Relaxed surfaces of Ta3Nb5 (P4/mmm)

Miller indices refer to the conventional cell with roughly a = 3.3 Å, c = 13.1 Å. A slab's termination, or an adsorbate's site, needn't be the most stable one. Unless it was free, the lattice is the bulk crystal's, which may come from another functional.

A (104) slab (25 Nb and 15 Ta atoms), relaxed in PBEsol:
40
Lattice="3.2766 0 0 0 18.5326 0 0 0 24.183" pbc="T T F"
Nb 1.638 6.934 7.528
Nb 0 13.881 7.533
Nb 0 18.525 7.521
Ta 1.638 2.291 7.588
Nb 0 4.648 7.565
Ta 0 9.235 7.601
Nb 1.638 11.599 7.561
Ta 1.638 16.201 7.59
Nb 0 2.315 9.789
Nb 1.638 4.624 9.768
Ta 0 6.938 9.781
Nb 1.638 9.261 9.794
Nb 0 11.573 9.767
Ta 1.638 13.894 9.781
Nb 0 16.207 9.782
Ta 1.638 18.52 9.763
Nb 0 0.004 12.1
Nb 1.638 2.306 12.074
Ta 0 4.629 12.092
Nb 1.638 6.952 12.109
Nb 0 9.254 12.083
Ta 1.638 11.579 12.095
Nb 0 13.896 12.092
Ta 1.638 16.212 12.088
Ta 0 2.32 14.402
Nb 1.638 4.635 14.415
Nb 0 6.943 14.394
Ta 1.638 9.271 14.42
Nb 0 11.584 14.401
Ta 1.638 13.897 14.402
Nb 0 16.218 14.416
Nb 1.638 18.53 14.389
Ta 0 0.024 16.582
Nb 0 4.611 16.618
Ta 1.638 6.968 16.595
Ta 1.638 11.59 16.593
Nb 0 13.91 16.65
Nb 1.638 16.192 16.622
Nb 1.638 2.325 16.655
Nb 0 9.266 16.662

A (110) slab (25 Nb and 15 Ta atoms), relaxed in PBEsol:
40
Lattice="4.6338 0 0 0 13.1027 0 0 0 24.1676" pbc="T T F"
Nb 2.317 1.664 7.516
Nb 0 3.25 7.529
Nb 0 6.551 7.503
Nb 0 9.853 7.529
Nb 2.317 11.439 7.516
Ta 0 0 7.62
Ta 2.317 4.927 7.599
Ta 2.317 8.176 7.599
Ta 2.317 0 9.754
Nb 0 1.658 9.777
Nb 2.317 3.255 9.77
Ta 0 4.921 9.759
Nb 2.317 6.551 9.788
Ta 0 8.181 9.759
Nb 2.317 9.848 9.77
Nb 0 11.445 9.777
Ta 0 0 12.084
Nb 2.317 1.635 12.084
Nb 0 3.271 12.084
Ta 2.317 4.909 12.084
Nb 0 6.551 12.084
Ta 2.317 8.194 12.084
Nb 0 9.832 12.084
Nb 2.317 11.467 12.084
Ta 2.317 0 14.413
Nb 0 1.658 14.39
Nb 2.317 3.255 14.397
Ta 0 4.921 14.409
Nb 2.317 6.551 14.379
Ta 0 8.181 14.409
Nb 2.317 9.848 14.397
Nb 0 11.445 14.39
Ta 0 0 16.548
Nb 0 3.25 16.639
Ta 2.317 4.927 16.569
Ta 2.317 8.176 16.569
Nb 0 9.853 16.639
Nb 2.317 1.664 16.652
Nb 0 6.551 16.664
Nb 2.317 11.439 16.652

A (214) slab (40 Nb and 24 Ta atoms), relaxed in PBEsol:
64
Lattice="7.3267 0 0 2.9307 14.3539 0 0 0 24.2728" pbc="T T F"
Nb 4.969 1.039 7.633
Nb 2.095 4.679 7.604
Nb 4.197 6.412 7.635
Nb 8.647 10.042 7.583
Nb 5.767 13.648 7.611
Ta 7.153 2.91 7.715
Ta 6.415 8.289 7.712
Ta 3.49 11.839 7.691
Nb 7.325 0.005 8.755
Nb 2.184 1.777 8.766
Ta 4.388 3.575 8.81
Nb 6.575 5.393 8.76
Nb 8.758 7.157 8.778
Ta 3.624 8.968 8.786
Nb 5.854 10.778 8.751
Ta 8.066 12.539 8.807
Nb 4.357 0.562 10.122
Ta 1.422 4.153 10.123
Nb 3.606 5.944 10.129
Nb 5.794 7.739 10.149
Ta 8.006 9.535 10.114
Ta 5.088 13.126 10.12
Nb 6.55 2.35 10.157
Nb 2.886 11.325 10.152
Nb 1.449 1.184 11.482
Nb 3.636 2.956 11.501
Ta 5.84 4.769 11.508
Nb 8.023 6.569 11.481
Nb 2.889 8.34 11.495
Ta 5.097 10.157 11.506
Nb 7.29 11.94 11.487
Ta 9.512 13.732 11.5
Ta 3.695 0.015 12.767
Nb 5.903 1.832 12.778
Nb 0.769 3.603 12.791
Ta 2.952 5.404 12.765
Nb 5.156 7.216 12.772
Nb 7.343 8.988 12.791
Ta 2.211 10.794 12.773
Nb 4.433 12.586 12.785
Nb 2.998 2.434 14.124
Nb 5.186 4.228 14.144
Ta 7.37 6.019 14.15
Nb 2.242 7.822 14.116
Nb 8.837 13.201 14.121
Ta 0.786 0.637 14.158
Nb 4.435 9.61 14.151
Ta 6.635 11.4 14.153
Ta 5.168 1.204 15.487
Nb 7.361 3.015 15.495
Nb 2.217 4.779 15.513
Ta 4.404 6.597 15.463
Nb 6.608 8.395 15.507
Nb 8.794 10.167 15.518
Ta 3.657 11.987 15.466
Nb 5.868 13.748 15.522
Ta 2.377 1.883 16.561
Nb 4.595 3.761 16.638
Ta 1.639 7.262 16.558
Nb 3.823 9.133 16.64
Ta 8.233 12.687 16.582
Nb 0.145 0.13 16.69
Nb 6.697 5.493 16.669
Nb 5.956 10.878 16.662

A (106) slab (30 Nb and 18 Ta atoms), relaxed in PBEsol:
48
Lattice="3.2766 0 0 0 23.6258 0 0 0 25.8227" pbc="T T F"
Nb 0 1.926 7.733
Ta 1.638 4.092 8.101
Nb 1.638 15.949 8.122
Nb 0 6.349 8.498
Ta 0 18.118 8.476
Nb 1.638 20.415 8.855
Ta 1.638 8.547 8.98
Nb 0 22.62 9.235
Nb 0 10.829 9.3
Nb 1.638 13.022 9.645
Ta 1.638 1.341 9.762
Ta 0 15.377 10.148
Nb 0 3.621 10.267
Nb 1.638 17.689 10.645
Ta 1.638 5.917 10.726
Nb 0 20.008 11.063
Nb 0 8.19 11.174
Nb 1.638 10.442 11.546
Ta 1.638 22.244 11.502
Ta 0 12.667 11.929
Nb 0 0.868 12.024
Nb 1.638 14.928 12.405
Ta 1.638 3.158 12.517
Nb 0 17.246 12.856
Nb 0 5.467 12.967
Ta 1.638 19.555 13.306
Nb 1.638 7.785 13.418
Nb 0 21.845 13.798
Ta 0 10.046 13.893
Ta 1.638 0.469 14.321
Nb 1.638 12.27 14.276
Nb 0 14.523 14.648
Nb 0 2.704 14.76
Ta 1.638 16.796 15.097
Nb 1.638 5.024 15.178
Nb 0 19.092 15.556
Ta 0 7.336 15.674
Ta 1.638 21.372 16.061
Nb 1.638 9.691 16.178
Nb 0 11.884 16.523
Nb 0 0.093 16.588
Ta 1.638 14.166 16.842
Nb 1.638 2.298 16.968
Ta 0 4.595 17.347
Nb 0 16.364 17.325
Nb 1.638 6.763 17.701
Ta 1.638 18.621 17.721
Nb 0 20.786 18.09

A (105) slab (25 Nb and 15 Ta atoms), relaxed in PBEsol with the first 16 atoms held:
40
Lattice="3.2766 0 0 0 20.9781 0 0 0 24.894" pbc="T T F"
Ta 1.638 12.534 10.53
Nb 0 14.835 10.784
Ta 1.638 17.135 11.037
Nb 0 19.447 11.304
Nb 1.638 0.757 11.543
Ta 0 3.066 11.807
Nb 1.638 5.375 12.071
Nb 0 7.663 12.309
Ta 1.638 9.975 12.577
Nb 0 12.276 12.83
Ta 1.638 14.576 13.084
Nb 0 16.888 13.351
Nb 1.638 19.177 13.59
Ta 0 0.507 13.853
Nb 1.638 2.816 14.117
Nb 0 5.105 14.356
Nb 1.638 5.996 7.692
Ta 0 8.188 7.853
Nb 1.638 10.52 8.085
Nb 0 12.77 8.294
Ta 1.638 15.076 8.603
Nb 0 17.373 8.804
Ta 1.638 19.646 9.119
Nb 0 0.983 9.318
Nb 1.638 3.216 9.503
Ta 0 5.592 9.762
Nb 1.638 7.927 10.049
Nb 0 10.251 10.289
Ta 1.638 7.393 14.606
Nb 0 9.718 14.857
Ta 1.638 12.044 15.131
Nb 0 14.428 15.385
Nb 1.638 16.658 15.579
Ta 0 18.979 15.77
Nb 1.638 0.281 16.087
Nb 0 2.543 16.308
Ta 1.638 4.885 16.547
Nb 0 7.138 16.849
Ta 1.638 9.441 17.047
Nb 0 11.641 17.202

A (103) slab (40 Nb and 24 Ta atoms), relaxed in PBEsol:
64
Lattice="3.2766 0 0 0 32.76 0 0 0 25.384" pbc="T T F"
Ta 0 32.539 7.757
Nb 1.638 30.366 7.913
Nb 1.638 13.943 7.96
Nb 0 11.784 8.183
Nb 0 28.122 8.285
Ta 1.638 9.472 8.591
Ta 1.638 25.877 8.643
Nb 0 7.228 8.828
Nb 0 23.626 8.88
Ta 1.638 4.968 9.16
Ta 1.638 21.391 9.216
Nb 0 2.722 9.371
Nb 0 19.107 9.38
Nb 1.638 16.878 9.639
Nb 1.638 0.337 9.755
Ta 0 14.448 10.002
Ta 0 30.759 10.146
Nb 1.638 12.121 10.38
Nb 1.638 28.45 10.494
Nb 0 9.808 10.773
Nb 0 26.187 10.857
Ta 1.638 7.511 11.077
Ta 1.638 23.908 11.145
Nb 0 5.232 11.383
Nb 0 21.633 11.415
Ta 1.638 19.342 11.64
Ta 1.638 2.982 11.661
Nb 0 17.081 11.883
Nb 0 0.691 11.999
Nb 1.638 14.811 12.264
Nb 1.638 31.135 12.41
Ta 0 12.473 12.646
Ta 0 28.802 12.738
Nb 1.638 10.14 12.974
Nb 1.638 26.464 13.12
Nb 0 7.823 13.385
Nb 0 24.194 13.501
Ta 1.638 5.533 13.723
Ta 1.638 21.933 13.744
Nb 0 3.282 14.001
Nb 0 19.642 13.969
Ta 1.638 17.367 14.239
Ta 1.638 1.004 14.307
Nb 0 15.087 14.527
Nb 0 31.466 14.611
Nb 1.638 12.824 14.89
Nb 1.638 29.154 15.004
Ta 0 10.516 15.238
Ta 0 26.827 15.382
Nb 1.638 8.178 15.629
Nb 1.638 24.397 15.745
Nb 0 5.793 16.013
Nb 0 22.168 16.004
Ta 1.638 3.546 16.224
Ta 1.638 19.884 16.168
Nb 0 17.649 16.504
Nb 0 1.287 16.556
Ta 1.638 15.398 16.741
Ta 1.638 31.803 16.793
Nb 0 13.153 17.099
Nb 0 29.49 17.201
Nb 1.638 27.332 17.424
Nb 1.638 10.909 17.471
Ta 0 8.736 17.627

A (105) slab (50 Nb and 30 Ta atoms), relaxed in PBEsol with the first 30 atoms held:
80
Lattice="3.2766 0 0 0 41.9562 0 0 0 25.1326" pbc="T T F"
Ta 1.638 15.093 10.769
Ta 1.638 36.071 10.769
Nb 0 17.393 11.022
Nb 0 38.371 11.022
Ta 1.638 19.694 11.276
Ta 1.638 40.672 11.276
Nb 0 1.027 11.543
Nb 0 22.006 11.543
Nb 1.638 3.316 11.782
Nb 1.638 24.294 11.782
Ta 0 5.625 12.045
Ta 0 26.603 12.045
Nb 1.638 7.934 12.309
Nb 1.638 28.912 12.309
Nb 0 10.222 12.548
Nb 0 31.2 12.548
Ta 1.638 12.534 12.815
Ta 1.638 33.512 12.815
Nb 0 14.835 13.069
Nb 0 35.813 13.069
Ta 1.638 17.135 13.322
Ta 1.638 38.113 13.322
Nb 0 19.447 13.59
Nb 0 40.425 13.59
Nb 1.638 0.757 13.828
Nb 1.638 21.735 13.828
Ta 0 3.066 14.092
Ta 0 24.044 14.092
Nb 1.638 5.375 14.356
Nb 1.638 26.353 14.356
Nb 0 6.324 7.709
Nb 1.638 8.486 7.776
Nb 1.638 29.524 7.938
Ta 0 10.774 8.099
Ta 0 31.72 8.097
Nb 1.638 13.075 8.302
Nb 1.638 34.044 8.327
Nb 0 15.331 8.53
Nb 0 36.309 8.538
Ta 1.638 17.63 8.846
Ta 1.638 38.606 8.843
Nb 0 19.933 9.042
Nb 0 40.902 9.047
Ta 1.638 1.213 9.329
Ta 1.638 22.204 9.358
Nb 0 3.473 9.509
Nb 0 24.525 9.559
Nb 1.638 5.868 9.731
Nb 1.638 26.75 9.736
Ta 0 8.202 10.02
Ta 0 29.13 10.006
Nb 1.638 10.514 10.293
Nb 1.638 31.467 10.297
Nb 0 12.803 10.516
Nb 0 33.781 10.524
Nb 0 7.656 14.571
Nb 0 28.637 14.565
Ta 1.638 9.953 14.848
Ta 1.638 30.941 14.848
Nb 0 12.273 15.095
Nb 0 33.284 15.117
Ta 1.638 35.661 15.326
Ta 1.638 14.6 15.365
Nb 0 16.987 15.625
Nb 0 37.913 15.582
Nb 1.638 19.216 15.817
Nb 1.638 40.176 15.77
Ta 0 0.557 16.014
Ta 0 21.535 16.009
Nb 1.638 2.829 16.322
Nb 1.638 23.812 16.327
Nb 0 26.077 16.546
Nb 0 5.111 16.556
Ta 1.638 7.426 16.779
Ta 1.638 28.389 16.764
Nb 0 9.691 17.079
Nb 0 30.651 17.098
Ta 1.638 32.839 17.135
Ta 1.638 11.996 17.282
Nb 0 14.203 17.435

A (323) slab (60 Nb and 36 Ta atoms), relaxed in PBEsol with the first 36 atoms held:
96
Lattice="11.8139 0 0 1.8175 13.3833 0 0 0 25.4647" pbc="T T F"
Nb 3.635 4.306 10.789
Ta 5.907 6.017 10.897
Nb 8.179 7.71 11.009
Ta 10.451 9.403 11.121
Nb 12.723 11.114 11.229
Nb 3.181 12.788 11.345
Ta 3.635 1.111 11.454
Nb 5.907 2.817 11.563
Nb 8.179 4.491 11.679
Ta 10.451 6.202 11.787
Nb 12.723 7.895 11.899
Ta 3.181 9.588 12.01
Nb 5.453 11.299 12.119
Nb 7.724 12.973 12.234
Ta 8.179 1.296 12.343
Nb 10.451 3.002 12.453
Nb 0.909 4.676 12.568
Ta 3.181 6.387 12.676
Nb 5.453 8.08 12.788
Ta 7.724 9.773 12.9
Nb 9.996 11.484 13.008
Nb 12.268 13.158 13.124
Ta 0.909 1.481 13.233
Nb 3.181 3.187 13.342
Nb 5.453 4.861 13.458
Ta 7.724 6.572 13.566
Nb 9.996 8.265 13.678
Ta 12.268 9.958 13.79
Nb 2.726 11.669 13.898
Nb 4.998 13.343 14.014
Ta 5.453 1.666 14.123
Nb 7.724 3.372 14.232
Nb 9.996 5.047 14.348
Ta 12.268 6.757 14.456
Nb 2.726 8.45 14.568
Ta 4.998 10.144 14.679
Nb 1.908 6.964 7.744
Ta 4.102 8.606 7.809
Nb 6.361 10.299 7.893
Nb 8.649 11.965 7.985
Ta 9.09 0.294 8.162
Nb 11.355 1.985 8.171
Nb 1.824 3.738 8.305
Ta 4.07 5.496 8.351
Nb 6.351 7.177 8.392
Ta 8.596 8.877 8.561
Nb 10.844 10.579 8.584
Nb 13.128 12.275 8.696
Ta 1.757 0.617 8.88
Nb 4.035 2.291 8.916
Nb 6.285 3.962 9.051
Ta 8.53 5.68 9.199
Nb 10.838 7.353 9.213
Ta 1.34 9.065 9.351
Nb 3.621 10.786 9.416
Nb 5.887 12.447 9.536
Ta 6.373 0.772 9.691
Nb 8.646 2.487 9.754
Nb 10.863 4.125 9.843
Ta 1.362 5.856 10.044
Nb 3.63 7.548 10.171
Ta 5.907 9.234 10.286
Nb 8.176 10.945 10.377
Nb 10.447 12.599 10.508
Ta 10.892 0.935 10.607
Nb 1.345 2.636 10.69
Nb 7.288 11.869 14.766
Nb 7.742 0.136 14.867
Ta 10.006 1.841 14.974
Nb 12.275 3.553 15.068
Nb 2.73 5.21 15.187
Ta 4.993 6.916 15.308
Nb 7.276 8.614 15.412
Ta 9.56 10.311 15.592
Nb 11.802 12.017 15.709
Nb 0.458 0.282 15.821
Ta 2.738 2.003 15.888
Nb 5.028 3.711 16.045
Nb 7.289 5.383 16.16
Ta 9.605 7.1 16.169
Nb 11.88 8.812 16.351
Ta 2.343 10.476 16.355
Nb 4.603 12.204 16.532
Nb 5.051 0.47 16.677
Ta 7.343 2.173 16.696
Nb 9.603 3.905 16.871
Nb 11.844 5.583 16.964
Ta 2.275 7.284 16.999
Ta 6.805 10.685 17.11
Nb 4.543 8.985 17.186
Nb 9.072 12.506 17.268
Nb 9.541 0.79 17.39
Ta 11.825 2.471 17.399
Nb 2.281 4.197 17.576
Nb 4.503 5.834 17.709
Ta 6.712 7.532 17.67

A (310) slab (50 Nb and 30 Ta atoms), relaxed in PBEsol:
80
Lattice="10.3615 0 0 0 13.1027 0 0 0 24.2253" pbc="T T F"
Nb 5.099 1.653 7.648
Nb 10.28 3.264 7.647
Nb 10.254 6.551 7.635
Nb 10.28 9.838 7.647
Nb 5.099 11.45 7.648
Ta 10.277 0 7.712
Ta 5.087 4.917 7.702
Ta 5.087 8.186 7.702
Nb 1.969 1.649 8.436
Nb 7.143 3.267 8.441
Nb 7.166 6.551 8.43
Nb 7.143 9.835 8.441
Nb 1.969 11.454 8.436
Ta 7.134 0 8.522
Ta 1.947 4.922 8.508
Ta 1.947 8.181 8.508
Ta 4.124 0 9.534
Nb 9.297 1.657 9.515
Nb 4.116 3.256 9.518
Ta 9.303 4.915 9.531
Nb 4.111 6.551 9.52
Ta 9.303 8.187 9.531
Nb 4.116 9.847 9.518
Nb 9.297 11.446 9.515
Ta 1.019 0 10.531
Nb 6.185 1.652 10.543
Nb 1.005 3.261 10.54
Ta 6.196 4.918 10.528
Nb 1.001 6.551 10.543
Ta 6.196 8.185 10.528
Nb 1.005 9.841 10.54
Nb 6.185 11.451 10.543
Ta 8.273 0 11.586
Nb 3.082 1.648 11.6
Nb 8.265 3.261 11.594
Ta 3.091 4.92 11.591
Nb 8.256 6.551 11.6
Ta 3.091 8.182 11.591
Nb 8.265 9.842 11.594
Nb 3.082 11.455 11.6
Ta 5.197 0 12.639
Nb 0.026 1.648 12.625
Nb 5.205 3.261 12.632
Ta 0.018 4.92 12.635
Nb 5.214 6.551 12.626
Ta 0.018 8.182 12.635
Nb 5.205 9.842 12.632
Nb 0.026 11.455 12.625
Ta 2.09 0 13.694
Nb 7.285 1.652 13.682
Nb 2.103 3.261 13.686
Ta 7.273 4.918 13.698
Nb 2.108 6.551 13.682
Ta 7.273 8.185 13.698
Nb 2.103 9.841 13.686
Nb 7.285 11.451 13.682
Ta 9.346 0 14.691
Nb 4.173 1.657 14.711
Nb 9.354 3.256 14.708
Ta 4.166 4.915 14.695
Nb 9.359 6.551 14.705
Ta 4.166 8.187 14.695
Nb 9.354 9.847 14.708
Nb 4.173 11.446 14.711
Ta 6.336 0 15.703
Ta 1.162 4.922 15.718
Ta 1.162 8.181 15.718
Nb 1.139 1.649 15.789
Nb 6.327 3.267 15.785
Nb 6.304 6.551 15.795
Nb 6.327 9.835 15.785
Nb 1.139 11.454 15.789
Ta 3.193 0 16.513
Ta 8.383 4.917 16.524
Ta 8.383 8.186 16.524
Nb 8.371 1.653 16.577
Nb 3.189 3.264 16.578
Nb 3.215 6.551 16.591
Nb 3.189 9.838 16.578
Nb 8.371 11.45 16.577

A (213) slab (40 Nb and 24 Ta atoms), relaxed in PBEsol with the first 24 atoms held:
64
Lattice="7.3267 0 0 -1.4653 13.8205 0 0 0 25.8393" pbc="T T F"
Ta 2.931 1.864 10.923
Nb 5.129 3.66 11.093
Nb 0 5.425 11.274
Ta 2.198 7.225 11.443
Nb 4.396 9.008 11.618
Ta -0.733 10.791 11.792
Nb 1.465 12.59 11.961
Nb 5.129 0.535 12.142
Ta 0 2.33 12.312
Nb 2.198 4.126 12.483
Nb 4.396 5.891 12.663
Ta -0.733 7.691 12.832
Nb 1.465 9.474 13.007
Ta 3.663 11.257 13.182
Nb 5.861 13.057 13.35
Nb 2.198 1.001 13.531
Ta 4.396 2.797 13.702
Nb 6.594 4.592 13.872
Nb 1.465 6.357 14.053
Ta 3.663 8.157 14.222
Nb 5.861 9.94 14.396
Ta 0.733 11.723 14.571
Nb 2.931 13.523 14.74
Nb 6.594 1.467 14.92
Nb 5.908 7.568 7.734
Ta 0.724 9.306 7.843
Nb 2.851 11.094 7.962
Nb 5.012 12.881 8.149
Ta 1.371 0.881 8.389
Nb 3.556 2.65 8.44
Nb 5.706 4.488 8.643
Ta 0.649 6.304 8.715
Nb 2.932 8.064 8.824
Ta 5.152 9.865 9.035
Nb 0.033 11.678 9.152
Nb 2.226 13.456 9.347
Ta 5.878 1.457 9.554
Nb 0.73 3.241 9.679
Nb 2.875 4.969 9.82
Ta 5.125 6.78 10.096
Nb 0.011 8.556 10.261
Ta 2.202 10.326 10.424
Nb 4.392 12.113 10.568
Nb 0.722 0.063 10.76
Ta 1.468 3.26 15.106
Nb 3.666 5.062 15.246
Nb 5.864 6.818 15.419
Ta 0.702 8.598 15.601
Nb 2.927 10.379 15.73
Ta 5.163 12.176 15.994
Nb 1.475 0.139 16.157
Nb 3.644 1.857 16.326
Ta 5.83 3.696 16.458
Nb 0.711 5.498 16.675
Nb 2.913 7.274 16.857
Ta 5.117 9.085 16.944
Ta 2.333 12.602 17.147
Nb 0.028 10.885 17.195
Nb 6.022 0.726 17.374
Nb 0.775 2.471 17.564
Ta 3.039 4.217 17.602
Nb 5.258 6.104 17.883
Ta 2.125 9.587 18.039
Nb -0.042 7.804 18.058

A (323) slab (60 Nb and 36 Ta atoms), relaxed in PBEsol with the first 36 atoms held:
96
Lattice="11.8139 0 0 1.8175 13.3833 0 0 0 25.4608" pbc="T T F"
Ta 3.181 9.588 10.785
Nb 5.453 11.299 10.893
Nb 7.724 12.973 11.009
Ta 8.179 1.296 11.118
Nb 10.451 3.002 11.227
Nb 0.909 4.676 11.343
Ta 3.181 6.387 11.451
Nb 5.453 8.08 11.563
Ta 7.724 9.773 11.675
Nb 9.996 11.484 11.783
Nb 12.268 13.158 11.899
Ta 0.909 1.481 12.008
Nb 3.181 3.187 12.117
Nb 5.453 4.861 12.233
Ta 7.724 6.572 12.341
Nb 9.996 8.265 12.453
Ta 12.268 9.958 12.564
Nb 2.726 11.669 12.673
Nb 4.998 13.343 12.788
Ta 5.453 1.666 12.897
Nb 7.724 3.372 13.007
Nb 9.996 5.047 13.122
Ta 12.268 6.757 13.23
Nb 2.726 8.45 13.342
Ta 4.998 10.144 13.454
Nb 7.27 11.854 13.562
Nb 7.724 0.145 13.678
Ta 9.996 1.851 13.787
Nb 12.268 3.557 13.896
Nb 2.726 5.232 14.012
Ta 4.998 6.942 14.12
Nb 7.27 8.635 14.232
Ta 9.542 10.329 14.344
Nb 11.814 12.039 14.452
Nb 0.454 0.33 14.568
Ta 2.726 2.036 14.677
Ta 1.842 0.508 7.834
Nb 13.288 12.186 7.754
Nb 4.094 2.194 7.878
Nb 6.373 3.841 7.988
Ta 8.637 5.56 8.155
Nb 10.883 7.285 8.162
Nb 3.606 10.763 8.286
Ta 1.354 9.029 8.352
Nb 5.91 12.439 8.408
Ta 6.326 0.766 8.568
Nb 8.576 2.46 8.58
Nb 10.856 4.168 8.705
Ta 1.292 5.907 8.865
Nb 3.586 7.535 8.901
Ta 5.812 9.256 9.117
Nb 8.097 10.947 9.117
Nb 10.374 12.616 9.227
Ta 10.892 0.955 9.35
Nb 1.348 2.68 9.417
Nb 3.616 4.341 9.536
Ta 5.917 6.047 9.674
Nb 8.187 7.748 9.745
Ta 10.426 9.407 9.889
Nb 12.719 11.145 10.036
Nb 3.183 12.805 10.175
Ta 3.641 1.133 10.279
Nb 5.902 2.833 10.379
Nb 8.17 4.488 10.501
Ta 10.435 6.213 10.595
Nb 12.704 7.892 10.707
Nb 5.017 3.758 14.753
Nb 7.289 5.409 14.867
Ta 9.551 7.123 14.973
Nb 11.818 8.808 15.066
Ta 2.267 10.488 15.189
Nb 4.542 12.21 15.29
Nb 5.006 0.488 15.42
Ta 7.296 2.214 15.575
Nb 9.537 3.91 15.708
Nb 11.814 5.553 15.825
Ta 2.277 7.28 15.886
Nb 4.567 8.955 16.047
Ta 6.822 10.677 16.126
Nb 9.17 12.39 16.225
Nb 9.621 0.683 16.345
Ta 11.903 2.362 16.336
Nb 2.338 4.097 16.541
Nb 4.598 5.735 16.671
Ta 6.887 7.453 16.702
Nb 9.134 9.176 16.889
Ta 11.4 10.845 16.899
Nb 1.81 12.572 17.043
Ta 4.561 2.591 17.093
Nb 2.301 0.867 17.18
Nb 6.815 4.385 17.274
Nb 9.082 6.065 17.385
Ta 11.362 7.759 17.419
Nb 1.835 9.427 17.599
Ta 4.06 11.122 17.627
Nb 6.257 12.843 17.706

A (221) slab (45 Nb and 27 Ta atoms), relaxed in PBEsol with the first 28 atoms held:
72
Lattice="4.6338 0 0 2.3169 26.3076 0 0 0 25.1432" pbc="T T F"
Ta 2.317 20.798 10.624
Nb 4.634 22.444 10.77
Nb 2.317 24.054 10.912
Ta 4.634 25.695 11.057
Nb 4.634 1.029 11.202
Nb 2.317 2.639 11.344
Ta 4.634 4.285 11.49
Nb 2.317 5.914 11.634
Ta 4.634 7.542 11.778
Nb 2.317 9.188 11.923
Nb 4.634 10.798 12.066
Ta 2.317 12.44 12.211
Nb 4.634 14.081 12.356
Nb 2.317 15.691 12.498
Ta 4.634 17.337 12.644
Nb 2.317 18.966 12.788
Ta 4.634 20.594 12.932
Nb 2.317 22.24 13.077
Nb 4.634 23.85 13.22
Ta 2.317 25.491 13.365
Nb 2.317 0.825 13.51
Nb 4.634 2.435 13.652
Ta 2.317 4.081 13.798
Nb 4.634 5.71 13.942
Ta 2.317 7.338 14.086
Nb 4.634 8.984 14.231
Nb 2.317 10.594 14.374
Ta 4.634 12.236 14.519
Nb 4.634 11.375 7.714
Ta 2.317 12.944 7.785
Nb 4.634 14.473 7.829
Nb 2.317 16.156 7.996
Ta 4.634 17.76 8.176
Nb 2.317 19.375 8.217
Ta 4.634 20.992 8.451
Nb 2.317 22.643 8.539
Nb 4.634 24.23 8.673
Ta 2.317 25.885 8.901
Nb 2.317 1.229 8.968
Nb 4.634 2.817 9.118
Ta 2.317 4.489 9.329
Nb 4.634 6.109 9.38
Ta 2.317 7.73 9.58
Nb 4.634 9.36 9.622
Nb 2.317 10.96 9.68
Ta 4.634 12.658 9.978
Nb 2.317 14.302 10.092
Nb 4.634 15.905 10.192
Ta 2.317 17.564 10.336
Nb 4.634 19.178 10.497
Nb 2.317 13.878 14.661
Nb 4.634 15.461 14.794
Ta 2.317 17.123 14.958
Nb 4.634 18.755 15.048
Ta 2.317 20.373 15.168
Nb 4.634 22.077 15.461
Nb 2.317 23.678 15.522
Ta 4.634 25.297 15.545
Nb 4.634 0.646 15.752
Nb 2.317 2.216 15.877
Ta 4.634 3.903 15.961
Nb 2.317 5.523 16.185
Ta 4.634 7.137 16.257
Nb 2.317 8.814 16.466
Nb 4.634 10.393 16.614
Ta 2.317 12.036 16.674
Nb 4.634 13.691 16.922
Nb 2.317 15.262 17.035
Ta 4.634 16.885 17.076
Nb 2.317 18.581 17.338
Ta 4.634 20.086 17.378
Nb 2.317 21.655 17.427

A (118) slab (40 Nb and 24 Ta atoms), relaxed in PBEsol:
64
Lattice="4.6338 0 0 0 22.6987 0 0 0 24.2812" pbc="T T F"
Nb 0 4.574 7.597
Nb 0 13.043 7.588
Nb 0 18.761 7.592
Nb 0 1.725 7.697
Ta 0 7.308 7.692
Nb 0 10.294 7.668
Ta 0 15.853 7.703
Ta 0 21.485 7.684
Nb 2.317 2.81 8.767
Ta 2.317 5.647 8.806
Nb 2.317 8.485 8.779
Nb 2.317 11.333 8.772
Ta 2.317 14.163 8.796
Nb 2.317 17.007 8.755
Ta 2.317 19.831 8.802
Nb 2.317 22.67 8.787
Nb 0 0.882 10.123
Ta 0 3.719 10.12
Nb 0 9.404 10.102
Ta 0 12.237 10.128
Ta 0 17.897 10.112
Nb 0 6.546 10.171
Nb 0 15.062 10.156
Nb 0 20.728 10.172
Ta 2.317 1.851 11.499
Nb 2.317 4.693 11.508
Nb 2.317 7.527 11.491
Ta 2.317 10.372 11.495
Nb 2.317 13.196 11.501
Ta 2.317 16.034 11.503
Nb 2.317 18.873 11.501
Nb 2.317 21.707 11.496
Ta 0 0.033 12.782
Nb 0 2.875 12.785
Nb 0 5.709 12.781
Ta 0 8.549 12.779
Nb 0 11.386 12.781
Ta 0 14.211 12.787
Nb 0 17.055 12.79
Nb 0 19.89 12.773
Nb 2.317 3.854 14.11
Nb 2.317 9.521 14.125
Nb 2.317 18.036 14.111
Nb 2.317 1.002 14.158
Ta 2.317 6.685 14.169
Ta 2.317 12.346 14.154
Nb 2.317 15.179 14.18
Ta 2.317 20.863 14.161
Nb 0 1.912 15.494
Ta 0 4.751 15.479
Nb 0 7.575 15.526
Ta 0 10.42 15.485
Nb 0 13.249 15.509
Nb 0 16.097 15.502
Ta 0 18.935 15.475
Nb 0 21.772 15.514
Nb 2.317 0.159 16.584
Ta 2.317 3.097 16.597
Ta 2.317 8.729 16.578
Nb 2.317 14.288 16.613
Ta 2.317 17.274 16.589
Nb 2.317 5.821 16.689
Nb 2.317 11.539 16.693
Nb 2.317 20.008 16.684
